Relaxed point defects in NbAsO5 (P4/n)

Each is one defect in a periodic cell, named by the atoms that it adds and removes. Nearby atoms may have rearranged, and its site needn't be the most stable one. Unless it was free, the lattice is the bulk crystal's, which may come from another functional.

One O vacancy (As12Nb12O59), relaxed in HSE06:
83
Lattice="-6.61 6.61 -4.1376 0 13.22 -8.2751 -6.61 0 -12.4127" pbc="T T T"
As -11.557 18.104 -22.74
O -11.558 14.909 -21.546
Nb -11.56 14.919 -19.802
O -11.786 12.948 -19.57
O -9.595 14.684 -19.557
O -11.35 16.857 -19.536
As -11.564 11.596 -18.625
As -8.269 14.931 -18.577
O -8.499 9.644 -17.678
O -6.312 11.318 -17.682
O -8.001 13.536 -17.697
O -10.228 11.804 -17.639
O -8.525 16.263 -17.623
Nb -8.272 11.588 -17.421
Nb -8.192 18.223 -17.385
O -11.574 8.373 -17.288
O -8.265 11.582 -15.685
Nb -11.597 8.121 -15.575
O -8.217 18.227 -15.635
O -11.806 6.25 -15.452
O -9.604 14.653 -15.456
O -6.919 8.521 -15.437
O -5.174 12.959 -15.436
O -6.894 15.134 -15.416
O -9.666 8.246 -15.343
As -8.271 14.902 -14.494
As -8.24 8.333 -14.443
As -4.955 11.613 -14.443
O -8.064 6.925 -13.571
O -8.504 3.032 -13.54
O -6.295 4.744 -13.517
O -10.218 5.219 -13.548
O -8.421 9.649 -13.453
O -6.333 11.412 -13.535
O -3.579 11.846 -13.539
O -8.039 13.567 -13.527
O -6.313 17.953 -13.522
Nb -8.251 4.974 -13.285
O -4.973 8.231 -13.319
O -4.953 14.856 -13.301
Nb -8.327 11.629 -13.246
O -8.258 4.982 -11.55
Nb -4.965 8.197 -11.565
Nb -4.955 14.829 -11.559
O -8.311 11.642 -11.495
O -9.626 8.056 -11.296
O -6.909 8.522 -11.282
O -4.713 10.191 -11.295
O -5.199 12.912 -11.282
O -3.007 14.623 -11.267
O -6.897 15.115 -11.271
O -4.692 16.793 -11.305
O -6.871 2.001 -11.205
O -5.168 6.342 -11.225
As -4.946 4.758 -10.523
As -4.955 11.535 -10.357
As -8.266 8.292 -10.348
O -3.595 5.145 -9.468
O -6.323 4.793 -9.437
O -8.048 6.959 -9.378
O -1.898 9.646 -9.409
O -6.318 11.337 -9.409
O -3.602 11.822 -9.416
O -1.395 13.55 -9.363
O -4.961 1.709 -9.185
O -4.946 8.298 -9.151
Nb -1.659 11.588 -9.143
Nb -4.956 1.671 -7.413
Nb -4.955 8.287 -7.425
O -1.665 11.585 -7.395
O -4.72 3.615 -7.131
O -5.196 6.351 -7.111
O -3.016 8.044 -7.12
O -6.899 8.528 -7.128
O -4.716 10.236 -7.147
As -4.959 4.976 -6.193
As -1.648 8.278 -6.193
O -1.912 3.039 -5.271
O -3.611 5.226 -5.241
O -1.427 6.941 -5.221
Nb -1.651 4.978 -5.005
O -1.647 4.972 -3.257
As -1.65 1.664 -2.057
